Relaxed structures from a DFT study of P on N's site at the inversion domain boundary of the type IDB* on (10-10) in InN (P63mc)

They can include metastable forms and reference structures, such as a clean host or a free molecule. Learned potentials proposed many of the starting structures, and made any amorphous part.

A guest at one site (In144N143P), relaxed in r2SCAN:
288
Lattice="10.6427 0 0 0 11.4441 0 0 0 36.9844" pbc="T T T"
In 3.579 0.002 0.929
In 10.609 0.002 0.929
N 3.583 3.569 0.871
N 10.605 3.569 0.871
N 3.575 9.289 0.936
N 10.614 9.289 0.936
In 7.094 0.018 0.954
N 7.094 3.558 0.954
In 0.011 5.743 0.955
In 3.535 5.743 0.955
In 7.094 5.725 0.962
N 7.094 9.288 0.954
In 1.773 2.782 1.721
N 1.773 0.63 1.931
N 1.773 6.525 1.935
N 5.323 0.716 1.984
N 8.865 0.716 1.984
In 5.312 2.887 1.985
In 8.877 2.887 1.985
N 5.316 6.41 1.987
N 8.873 6.41 1.987
In 5.326 8.581 1.978
In 8.863 8.581 1.978
In 1.773 8.685 1.951
In 5.348 0.002 4.025
In 8.841 0.002 4.025
In 1.773 0.076 4.037
P 1.773 3.591 4.023
N 5.365 3.576 4.039
N 8.823 3.576 4.039
In 5.309 5.748 4.049
In 8.88 5.748 4.049
In 1.773 6.043 4.037
N 1.773 9.324 4.032
N 5.345 9.289 4.019
N 8.844 9.289 4.019
N 3.586 0.627 5.098
N 10.603 0.627 5.098
N 7.094 0.709 5.079
In 7.094 2.876 5.079
N 7.094 6.419 5.069
N 3.585 6.53 5.09
N 10.604 6.53 5.09
In 7.094 8.581 5.063
In 3.569 8.687 5.073
In 10.62 8.687 5.073
In 3.742 2.778 5.192
In 10.446 2.778 5.192
In 7.095 0.018 7.136
N 7.095 3.574 7.134
In 3.554 5.749 7.112
In 7.094 5.741 7.127
In 10.635 5.749 7.112
N 3.549 9.298 7.146
N 7.095 9.296 7.111
N 10.64 9.298 7.146
In 3.553 0.006 7.174
In 10.636 0.006 7.174
N 3.591 3.582 7.187
N 10.598 3.582 7.187
N 1.773 0.711 8.126
N 5.331 0.698 8.144
N 8.858 0.698 8.144
In 1.773 2.916 8.12
N 1.773 6.393 8.115
N 5.324 6.41 8.126
N 8.865 6.41 8.126
In 1.773 8.599 8.12
In 5.329 8.612 8.124
In 8.86 8.612 8.124
In 5.349 2.909 8.188
In 8.84 2.909 8.188
In 1.774 0.679 10.289
In 5.325 0.654 10.305
In 8.865 0.654 10.305
N 1.774 2.883 10.285
N 5.331 2.859 10.333
N 8.859 2.859 10.333
In 1.774 6.374 10.279
In 5.322 6.386 10.286
In 8.868 6.386 10.286
N 1.774 8.581 10.28
N 5.322 8.593 10.285
N 8.867 8.593 10.285
In 0.002 3.548 11.285
In 3.545 3.548 11.285
In 7.095 3.551 11.315
N -0.001 5.711 11.285
N 3.548 5.711 11.285
N 7.095 5.714 11.291
In 0.004 9.265 11.269
In 3.544 9.265 11.269
In 7.095 9.261 11.28
N 0.006 11.43 11.288
N 3.541 11.43 11.288
N 7.095 11.423 11.304
In 0.001 0.691 13.338
In 3.546 0.691 13.338
In 7.095 0.69 13.348
N 0.002 2.857 13.338
N 3.545 2.857 13.338
In 0.001 6.416 13.334
In 3.547 6.416 13.334
In 7.095 6.415 13.341
N 0 8.582 13.326
N 3.547 8.582 13.326
N 7.095 8.58 13.336
N 7.095 2.856 13.359
N 1.774 5.719 14.349
In 1.774 9.27 14.347
In 5.319 9.27 14.349
In 8.871 9.27 14.349
In 1.774 3.549 14.355
In 5.316 3.548 14.36
In 8.874 3.548 14.36
N 5.319 5.719 14.351
N 8.871 5.719 14.351
N 1.774 11.439 14.353
N 5.318 11.439 14.354
N 8.872 11.439 14.354
In 1.774 0.689 16.399
In 5.32 0.689 16.401
In 8.87 0.689 16.401
N 1.774 2.858 16.402
N 5.319 2.858 16.406
N 8.871 2.858 16.406
In 1.774 6.412 16.397
In 5.321 6.412 16.399
In 8.87 6.412 16.399
N 1.774 8.581 16.396
N 5.321 8.581 16.397
N 8.87 8.581 16.397
In 0.001 3.551 17.422
In 3.546 3.551 17.422
In 7.095 3.55 17.42
N 0.001 5.72 17.418
N 3.547 5.72 17.418
N 7.095 5.72 17.417
In 0.001 9.272 17.417
In 3.547 9.272 17.417
In 7.095 9.272 17.416
N 0.001 11.441 17.42
N 3.547 11.441 17.42
N 7.095 11.441 17.418
In 0 0.689 19.466
In 3.547 0.689 19.466
In 7.095 0.689 19.465
N 0.001 2.859 19.468
N 3.547 2.859 19.468
N 7.095 2.859 19.466
In 0 6.412 19.464
In 3.548 6.412 19.464
In 7.095 6.412 19.464
N 0 8.581 19.464
N 3.548 8.581 19.464
N 7.095 8.581 19.463
In 1.774 3.552 20.485
In 5.322 3.552 20.484
In 8.869 3.552 20.484
N 1.774 5.721 20.484
N 5.321 5.721 20.484
N 8.869 5.721 20.484
In 1.774 9.274 20.483
In 5.322 9.274 20.483
In 8.869 9.274 20.483
N 1.774 11.443 20.485
N 5.322 11.443 20.485
N 8.869 11.443 20.485
In 1.774 0.689 22.533
In 5.322 0.689 22.532
In 8.869 0.69 22.532
N 1.774 2.859 22.531
N 5.321 2.86 22.531
N 8.869 2.86 22.531
In 1.774 6.412 22.532
In 5.321 6.412 22.532
In 8.869 6.412 22.532
N 1.774 8.582 22.53
N 5.321 8.582 22.53
N 8.869 8.582 22.53
In 0 3.556 23.542
In 3.547 3.557 23.542
In 7.095 3.556 23.542
N 0 5.723 23.55
N 3.548 5.723 23.55
N 7.095 5.723 23.549
In 0 9.279 23.543
In 3.548 9.279 23.543
In 7.095 9.279 23.543
N 0 0 23.55
N 3.548 0 23.55
N 7.095 0.001 23.55
In 0.001 0.688 25.605
In 3.547 0.688 25.605
In 7.095 0.688 25.605
N 0.001 2.852 25.589
N 3.547 2.852 25.589
N 7.095 2.852 25.589
In 0.001 6.411 25.604
In 3.547 6.411 25.604
In 7.095 6.411 25.604
N 0.001 8.575 25.59
N 3.547 8.575 25.59
N 7.095 8.575 25.59
N 1.774 0.012 26.593
N 5.321 0.012 26.591
N 8.869 0.012 26.591
In 1.774 3.53 26.586
In 5.321 3.53 26.582
In 8.87 3.53 26.582
N 1.774 5.736 26.593
N 5.321 5.736 26.591
N 8.869 5.736 26.591
In 5.321 9.25 26.587
In 8.869 9.25 26.587
In 1.774 9.25 26.589
N 1.773 3.548 28.744
N 5.319 3.548 28.74
N 8.871 3.548 28.74
N 1.773 9.269 28.748
N 5.32 9.269 28.747
N 8.87 9.269 28.747
In 1.773 0.031 28.752
In 5.32 0.031 28.75
In 8.87 0.031 28.75
In 1.773 5.754 28.753
In 5.32 5.754 28.75
In 8.869 5.754 28.75
N 0 0.708 29.749
N 3.547 0.708 29.749
N 7.095 0.707 29.743
In -0.001 2.872 29.729
In 3.548 2.872 29.729
In 7.095 2.871 29.719
N 7.095 6.431 29.746
In 0 8.593 29.737
In 3.547 8.593 29.737
In 7.095 8.593 29.732
N -0.001 6.43 29.75
N 3.548 6.43 29.75
In -0.001 0.003 31.797
In 3.547 0.003 31.797
In 7.095 0.001 31.79
N 3.549 3.56 31.783
N 7.095 3.564 31.766
N 10.64 3.56 31.783
In 3.548 5.727 31.799
In 7.095 5.728 31.794
In 10.641 5.727 31.799
N -0.001 9.281 31.792
N 3.547 9.281 31.792
N 7.095 9.281 31.787
N 1.773 0.699 32.811
N 5.324 0.7 32.807
N 8.865 0.7 32.807
In 1.773 2.87 32.794
In 5.33 2.871 32.789
In 8.859 2.871 32.789
N 1.773 6.423 32.812
N 5.323 6.424 32.812
N 8.866 6.424 32.812
In 1.773 8.594 32.813
In 5.323 8.593 32.809
In 8.866 8.593 32.809
N 1.773 3.561 34.84
N 5.347 3.568 34.828
N 8.842 3.568 34.828
In 1.773 0.009 34.86
In 5.327 0.005 34.853
In 8.861 0.005 34.853
In 1.773 5.732 34.861
In 5.326 5.735 34.863
In 8.862 5.735 34.863
N 1.773 9.283 34.864
N 5.325 9.281 34.858
N 8.864 9.281 34.858
In 3.573 2.875 35.821
In 10.615 2.875 35.82
N 3.553 0.704 35.869
N 7.094 0.7 35.887
N 10.636 0.704 35.869
In 7.094 2.873 35.888
N 3.549 6.42 35.882
N 7.094 6.424 35.898
N 10.64 6.42 35.882
In 3.551 8.587 35.878
In 7.094 8.595 35.891
In 10.638 8.587 35.878

A guest at one site (In144N143P), relaxed in r2SCAN:
288
Lattice="10.6427 0 0 0 11.4441 0 0 0 36.9844" pbc="T T T"
In 3.743 11.362 0.83
In 10.447 11.362 0.831
In 7.095 0.012 0.943
N 3.586 3.66 0.935
N 10.605 3.66 0.935
In 3.569 5.82 0.946
In 10.621 5.82 0.946
N 3.586 9.208 0.93
N 10.605 9.208 0.93
N 7.095 9.286 0.949
N 7.095 3.551 0.955
In 7.095 5.716 0.957
P 1.774 0.72 2.01
N 5.367 0.708 1.989
N 8.823 0.708 1.99
In 5.31 2.879 1.978
In 8.88 2.879 1.978
In 1.774 3.172 1.99
N 5.345 6.42 2.006
N 8.846 6.42 2.006
N 1.774 6.455 1.994
In 5.348 8.576 2.002
In 8.842 8.576 2.002
In 1.774 8.651 1.992
In 5.313 0.021 4.044
In 8.878 0.021 4.044
N 5.317 3.543 4.039
N 8.874 3.543 4.039
In 5.327 5.715 4.049
In 8.864 5.715 4.049
N 5.324 9.293 4.041
N 8.867 9.293 4.041
N 1.774 3.657 4.092
In 1.774 5.818 4.077
N 1.774 9.208 4.097
In 1.774 11.361 4.313
N 7.095 0.689 5.071
In 0.012 2.871 5.066
In 3.536 2.871 5.066
In 7.095 2.854 5.058
N 3.575 6.419 5.091
N 7.095 6.418 5.072
N 10.615 6.419 5.091
In 3.581 8.573 5.09
In 7.095 8.589 5.063
In 10.61 8.573 5.09
N 3.586 0.701 5.159
N 10.605 0.701 5.159
In 7.095 0.008 7.129
N 3.55 3.561 7.124
N 7.095 3.565 7.108
N 10.641 3.561 7.124
In 3.551 5.723 7.143
In 7.095 5.73 7.129
In 10.639 5.723 7.143
N 3.554 9.291 7.133
N 7.095 9.286 7.114
N 10.636 9.291 7.133
In 3.574 0.011 7.202
In 10.617 0.011 7.202
N 1.774 0.681 8.148
In 1.774 2.89 8.123
In 5.327 2.892 8.123
In 8.863 2.892 8.123
N 1.774 6.406 8.123
N 5.326 6.403 8.13
N 8.865 6.403 8.13
In 1.774 8.612 8.119
In 5.329 8.608 8.126
In 8.862 8.608 8.126
N 5.349 0.688 8.158
N 8.842 0.688 8.158
In 1.774 0.677 10.306
In 5.331 0.679 10.31
In 8.86 0.679 10.31
N 1.774 2.881 10.285
N 5.323 2.885 10.286
N 8.868 2.885 10.285
In 1.774 6.393 10.285
In 5.323 6.389 10.29
In 8.868 6.389 10.29
N 1.774 8.6 10.28
N 5.324 8.596 10.285
N 8.867 8.596 10.285
In 0 3.556 11.273
In 3.548 3.556 11.273
In 7.095 3.557 11.278
N 0.001 5.72 11.286
N 3.547 5.72 11.286
N 7.095 5.719 11.292
In 0 9.275 11.269
In 3.549 9.275 11.269
In 7.095 9.273 11.277
N 3.551 11.44 11.293
N 7.095 11.436 11.309
N 10.64 11.44 11.293
In 0 0.7 13.34
In 3.548 0.7 13.34
In 7.095 0.7 13.35
N 0 2.866 13.328
N 3.548 2.866 13.328
N 7.095 2.867 13.332
In 0.001 6.423 13.334
In 3.547 6.423 13.334
In 7.095 6.423 13.339
N 0 8.589 13.325
N 3.548 8.589 13.325
N 7.095 8.588 13.331
In 1.774 3.556 14.346
In 5.321 3.556 14.348
In 8.87 3.556 14.348
N 1.774 5.726 14.347
N 5.32 5.726 14.349
N 8.871 5.726 14.349
In 1.774 9.277 14.345
In 5.321 9.277 14.347
In 8.87 9.277 14.347
N 1.774 0.003 14.351
N 5.32 0.003 14.355
N 8.871 0.003 14.355
In 1.774 0.696 16.397
In 5.321 0.696 16.401
In 8.87 0.696 16.401
N 1.774 2.865 16.394
N 5.321 2.865 16.396
N 8.869 2.865 16.396
In 1.774 6.418 16.395
In 5.321 6.418 16.396
In 8.87 6.417 16.396
N 1.774 8.587 16.393
N 5.321 8.586 16.395
N 8.87 8.586 16.395
N 0.001 0.003 17.417
N 3.547 0.003 17.417
N 7.095 0.003 17.417
In 0.001 3.556 17.415
In 3.547 3.556 17.415
In 7.095 3.556 17.415
N 0.001 5.725 17.415
N 3.547 5.725 17.415
N 7.095 5.725 17.415
In 0.001 9.277 17.414
In 3.547 9.277 17.414
In 7.095 9.277 17.414
In 0 0.694 19.462
In 3.548 0.694 19.462
In 7.095 0.694 19.463
N 0 2.864 19.462
N 3.548 2.864 19.462
N 7.095 2.864 19.462
In 0 6.416 19.462
In 3.548 6.416 19.462
In 7.095 6.416 19.462
N 0 8.585 19.461
N 3.548 8.585 19.461
N 7.095 8.585 19.461
N 1.774 0.002 20.481
N 5.321 0.002 20.481
N 8.869 0.002 20.481
In 1.774 3.555 20.48
In 5.322 3.555 20.481
In 8.869 3.555 20.481
N 1.774 5.724 20.481
N 5.322 5.724 20.481
N 8.869 5.724 20.481
In 1.774 9.277 20.479
In 5.322 9.277 20.48
In 8.869 9.277 20.48
In 1.774 0.692 22.528
In 5.322 0.692 22.529
In 8.869 0.692 22.529
N 1.774 2.862 22.527
N 5.322 2.862 22.528
N 8.869 2.862 22.528
In 1.774 6.414 22.529
In 5.322 6.414 22.53
In 8.869 6.414 22.53
N 1.774 8.583 22.526
N 5.322 8.584 22.526
N 8.869 8.584 22.526
N 0.001 0.002 23.544
N 3.547 0.002 23.544
N 7.095 0.002 23.545
In 0 3.558 23.54
In 3.548 3.558 23.54
In 7.095 3.558 23.541
N 0 5.724 23.547
N 3.548 5.724 23.547
N 7.095 5.724 23.547
In 0.001 9.28 23.539
In 3.547 9.28 23.539
In 7.095 9.28 23.539
In 0.002 0.689 25.598
In 3.547 0.689 25.598
In 7.095 0.689 25.6
N 0.001 2.853 25.588
N 3.547 2.853 25.588
N 7.095 2.853 25.589
In 0.001 6.41 25.602
In 3.547 6.41 25.602
In 7.095 6.41 25.603
N 0.001 8.573 25.585
N 3.547 8.573 25.585
N 7.095 8.573 25.586
N 1.774 0.011 26.585
N 5.32 0.011 26.581
N 8.871 0.011 26.581
In 1.774 3.529 26.587
In 5.321 3.528 26.586
In 8.87 3.528 26.586
N 1.774 5.735 26.592
N 5.321 5.735 26.59
N 8.87 5.735 26.59
In 1.774 9.249 26.584
In 5.321 9.249 26.581
In 8.87 9.249 26.581
In 1.774 0.033 28.743
In 5.316 0.034 28.738
In 8.874 0.034 28.738
N 1.774 3.549 28.747
N 5.318 3.549 28.745
N 8.872 3.549 28.745
In 5.319 5.754 28.749
In 8.871 5.754 28.749
N 1.774 9.27 28.743
N 5.319 9.271 28.74
N 8.871 9.271 28.74
In 1.774 5.754 28.752
N 0.002 0.709 29.741
N 3.546 0.709 29.741
N 7.095 0.712 29.718
In 0.001 2.873 29.737
In 3.546 2.873 29.737
In 7.095 2.874 29.729
N 7.095 6.429 29.743
In 0 8.594 29.731
In 3.547 8.594 29.731
In 7.095 8.592 29.721
N 0 6.43 29.75
N 3.547 6.43 29.75
In 0.004 0.003 31.788
In 3.543 0.003 31.788
In 7.095 0.001 31.755
N 0.003 3.559 31.793
N 3.544 3.559 31.793
N 7.095 3.561 31.784
In 0.001 5.726 31.799
In 3.546 5.726 31.799
In 7.095 5.725 31.79
N 0 9.28 31.788
N 3.548 9.28 31.788
N 7.095 9.279 31.775
N 1.774 0.697 32.809
N 5.331 0.705 32.768
N 8.859 0.705 32.768
In 1.774 2.867 32.817
In 5.323 2.874 32.806
In 8.868 2.874 32.806
N 1.774 6.422 32.816
N 5.324 6.418 32.81
N 8.866 6.418 32.81
In 1.774 8.594 32.808
In 5.326 8.587 32.798
In 8.864 8.587 32.798
In 5.35 0.008 34.801
In 8.841 0.008 34.801
N 5.332 9.282 34.846
N 8.859 9.282 34.846
In 1.774 0.02 34.865
N 1.774 3.544 34.872
N 5.324 3.556 34.858
N 8.866 3.556 34.858
In 1.774 5.714 34.86
In 5.329 5.723 34.858
In 8.862 5.723 34.858
N 1.774 9.294 34.857
N 3.592 0.705 35.819
N 10.599 0.704 35.82
In 3.553 8.579 35.848
In 10.638 8.579 35.849
N 7.095 0.696 35.872
In 3.554 2.879 35.903
In 7.095 2.868 35.888
In 10.636 2.879 35.903
N 3.55 6.422 35.861
N 7.095 6.418 35.894
N 10.641 6.422 35.861
In 7.095 8.589 35.886

A guest at one site (In144N143P), relaxed in r2SCAN:
288
Lattice="10.6427 0 0 0 11.4441 0 0 0 36.9844" pbc="T T T"
P 0 3.586 0.947
N 3.571 9.285 0.948
N 7.071 9.285 0.948
In 0 0.072 0.962
N 3.593 3.573 0.965
N 7.049 3.573 0.965
In 3.536 5.745 0.976
In 7.106 5.745 0.976
In 0 6.039 0.964
N 0 9.32 0.961
In 3.574 11.442 0.951
In 7.068 11.442 0.951
N 1.812 0.628 2.024
N 8.83 0.628 2.024
N 5.321 0.707 2.006
In 5.321 2.877 2.012
N 5.321 6.416 2
N 1.812 6.525 2.02
N 8.831 6.525 2.02
In 5.321 8.58 1.997
In 1.795 8.685 2.008
In 8.847 8.684 2.008
In 1.969 2.781 2.124
In 8.673 2.781 2.124
In 1.78 5.744 4.037
In 8.862 5.744 4.037
N 5.321 9.284 4.045
In 1.779 0.001 4.092
In 5.321 0.01 4.054
In 8.863 0.001 4.092
N 1.818 3.569 4.12
N 5.321 3.561 4.068
N 8.824 3.569 4.12
In 5.321 5.734 4.052
N 1.775 9.288 4.078
N 8.867 9.287 4.078
N 0 0.714 5.082
N 3.558 0.702 5.094
N 7.084 0.702 5.094
In 0 2.881 5.067
In 3.576 2.868 5.133
In 7.066 2.868 5.133
N 0 6.408 5.065
N 3.55 6.42 5.08
N 7.092 6.42 5.08
In 0 8.575 5.072
In 3.554 8.584 5.075
In 7.088 8.584 5.075
In 0 0.016 7.138
In 3.552 0.009 7.148
In 7.09 0.009 7.148
N 0 3.569 7.124
In 0 5.732 7.126
In 3.548 5.74 7.138
In 7.094 5.74 7.138
N 0 9.294 7.118
N 3.55 9.29 7.123
N 7.092 9.29 7.124
N 3.557 3.578 7.167
N 7.085 3.578 7.167
N 1.774 0.688 8.128
N 5.321 0.688 8.142
N 8.868 0.688 8.128
In 1.769 2.896 8.13
In 8.873 2.896 8.13
N 1.77 6.412 8.12
N 5.321 6.414 8.129
N 8.872 6.412 8.12
In 1.772 8.617 8.118
In 5.321 8.616 8.127
In 8.87 8.617 8.118
In 5.321 2.897 8.164
In 1.773 0.665 10.288
In 5.321 0.658 10.301
In 8.869 0.665 10.288
N 1.772 2.871 10.289
N 5.321 2.863 10.314
N 8.87 2.871 10.289
In 1.772 6.388 10.281
In 5.321 6.388 10.288
In 8.87 6.388 10.281
N 1.773 8.594 10.278
N 5.321 8.595 10.286
N 8.869 8.594 10.278
In 0 3.549 11.275
In 3.542 3.549 11.28
In 7.099 3.549 11.28
N 0 5.713 11.282
N 3.545 5.713 11.283
N 7.097 5.713 11.283
In 0 9.269 11.269
In 3.545 9.267 11.272
In 7.097 9.267 11.272
N 0 11.433 11.285
N 3.543 11.43 11.29
N 7.099 11.43 11.29
In 0 0.693 13.333
In 3.546 0.694 13.336
In 7.096 0.694 13.336
N 0 2.86 13.329
N 3.545 2.86 13.333
N 7.097 2.86 13.333
In 0 6.416 13.33
In 3.546 6.416 13.332
In 7.096 6.416 13.332
N 0 8.582 13.324
N 3.546 8.581 13.326
N 7.095 8.581 13.326
In 5.321 3.549 14.346
In 1.772 3.55 14.348
In 8.87 3.55 14.348
N 1.773 5.72 14.345
N 5.321 5.72 14.344
N 8.869 5.72 14.345
In 1.773 9.271 14.344
In 5.321 9.271 14.343
In 8.869 9.271 14.344
N 1.772 11.441 14.348
N 5.321 11.441 14.346
N 8.87 11.441 14.348
In 1.773 0.69 16.394
In 5.321 0.69 16.393
In 8.869 0.69 16.394
N 1.773 2.859 16.395
N 5.321 2.86 16.393
N 8.869 2.859 16.395
In 1.773 6.413 16.392
In 5.321 6.413 16.391
In 8.869 6.413 16.392
N 1.773 8.582 16.392
N 5.321 8.582 16.391
N 8.869 8.582 16.392
In 0 3.552 17.413
In 3.547 3.551 17.412
In 7.095 3.551 17.412
N 0 5.721 17.411
N 3.547 5.721 17.411
N 7.095 5.721 17.411
In 0 9.273 17.411
In 3.547 9.273 17.411
In 7.095 9.273 17.411
N 0 11.442 17.413
N 3.547 11.443 17.412
N 7.095 11.443 17.412
In 0 0.691 19.459
In 3.547 0.691 19.458
In 7.095 0.691 19.458
N 0 2.86 19.458
N 3.547 2.86 19.458
N 7.095 2.86 19.458
In 0 6.413 19.458
In 3.547 6.413 19.457
In 7.095 6.413 19.457
N 0 8.583 19.458
N 3.547 8.583 19.458
N 7.095 8.583 19.458
N 1.773 0 20.478
N 5.321 0 20.478
N 8.869 0 20.478
In 1.773 3.553 20.476
In 5.321 3.553 20.475
In 8.869 3.553 20.476
N 1.773 5.722 20.477
N 5.321 5.722 20.477
N 8.869 5.722 20.477
In 1.773 9.275 20.477
In 5.321 9.275 20.477
In 8.869 9.275 20.477
In 1.773 0.691 22.526
In 5.321 0.691 22.526
In 8.869 0.691 22.526
N 1.772 2.861 22.522
N 5.321 2.861 22.522
N 8.87 2.861 22.522
In 1.773 6.414 22.525
In 5.321 6.413 22.525
In 8.869 6.414 22.525
N 1.773 8.583 22.524
N 5.321 8.583 22.524
N 8.869 8.583 22.524
N 0 0.002 23.545
N 3.547 0.002 23.543
N 7.095 0.002 23.543
In 0 3.558 23.535
In 3.546 3.558 23.532
In 7.096 3.558 23.532
N 0 5.724 23.545
N 3.547 5.724 23.542
N 7.095 5.724 23.542
In 0 9.28 23.538
In 3.547 9.281 23.536
In 7.096 9.28 23.536
In 0 0.69 25.6
In 3.547 0.69 25.598
In 7.096 0.69 25.598
N 0 2.854 25.583
N 3.546 2.853 25.578
N 7.097 2.853 25.578
In 0 6.413 25.599
In 3.546 6.414 25.596
In 7.097 6.414 25.596
N 0 8.577 25.586
N 3.546 8.577 25.584
N 7.097 8.577 25.584
N 1.774 0.014 26.588
N 5.321 0.012 26.583
N 8.869 0.014 26.588
In 1.774 3.533 26.576
In 5.321 3.535 26.565
In 8.868 3.533 26.576
N 1.774 5.738 26.587
N 5.321 5.741 26.581
N 8.869 5.738 26.587
In 5.321 9.25 26.579
In 1.773 9.251 26.584
In 8.869 9.252 26.584
In 1.774 0.031 28.748
In 5.322 0.029 28.741
In 8.869 0.031 28.748
N 1.776 3.548 28.735
N 5.322 3.549 28.718
N 8.867 3.548 28.735
In 1.775 5.754 28.748
In 5.322 5.754 28.741
In 8.868 5.754 28.748
N 1.774 9.269 28.744
N 5.322 9.268 28.738
N 8.869 9.269 28.744
N 0 0.707 29.745
N 3.551 0.707 29.741
N 7.092 0.707 29.741
In 0 2.871 29.714
In 3.557 2.871 29.71
In 7.086 2.871 29.71
N 0 6.43 29.745
N 3.55 6.43 29.745
N 7.093 6.43 29.745
In 0 8.594 29.734
In 3.55 8.593 29.73
In 7.093 8.593 29.73
In 0 0.003 31.795
In 3.555 0 31.788
In 7.088 0 31.788
N 0 3.559 31.768
N 3.574 3.566 31.755
N 7.069 3.566 31.755
In 0 5.726 31.795
In 3.554 5.73 31.796
In 7.09 5.73 31.796
N 0 9.281 31.792
N 3.552 9.279 31.786
N 7.091 9.279 31.786
In 1.801 2.874 32.745
In 8.842 2.874 32.745
N 1.78 0.703 32.797
N 5.322 0.699 32.815
N 8.863 0.703 32.797
In 5.321 2.872 32.813
N 1.776 6.419 32.81
N 5.322 6.423 32.825
N 8.867 6.419 32.81
In 1.778 8.587 32.804
In 5.322 8.594 32.817
In 8.865 8.587 32.804
N 1.811 3.567 34.781
N 8.831 3.567 34.781
N 1.802 9.286 34.848
N 8.841 9.286 34.848
In 1.807 11.443 34.841
In 8.836 11.443 34.841
In 5.321 0.015 34.867
N 5.321 3.555 34.866
In 1.762 5.74 34.868
In 5.322 5.723 34.874
In 8.881 5.74 34.868
N 5.321 9.285 34.867
In 0 2.78 35.63
N 0 0.628 35.842
N 0 6.523 35.848
N 3.55 0.713 35.896
N 7.092 0.713 35.896
In 3.539 2.885 35.897
In 7.103 2.885 35.897
N 3.543 6.408 35.9
N 7.1 6.408 35.9
In 3.553 8.58 35.892
In 7.09 8.58 35.892
In 0 8.684 35.864
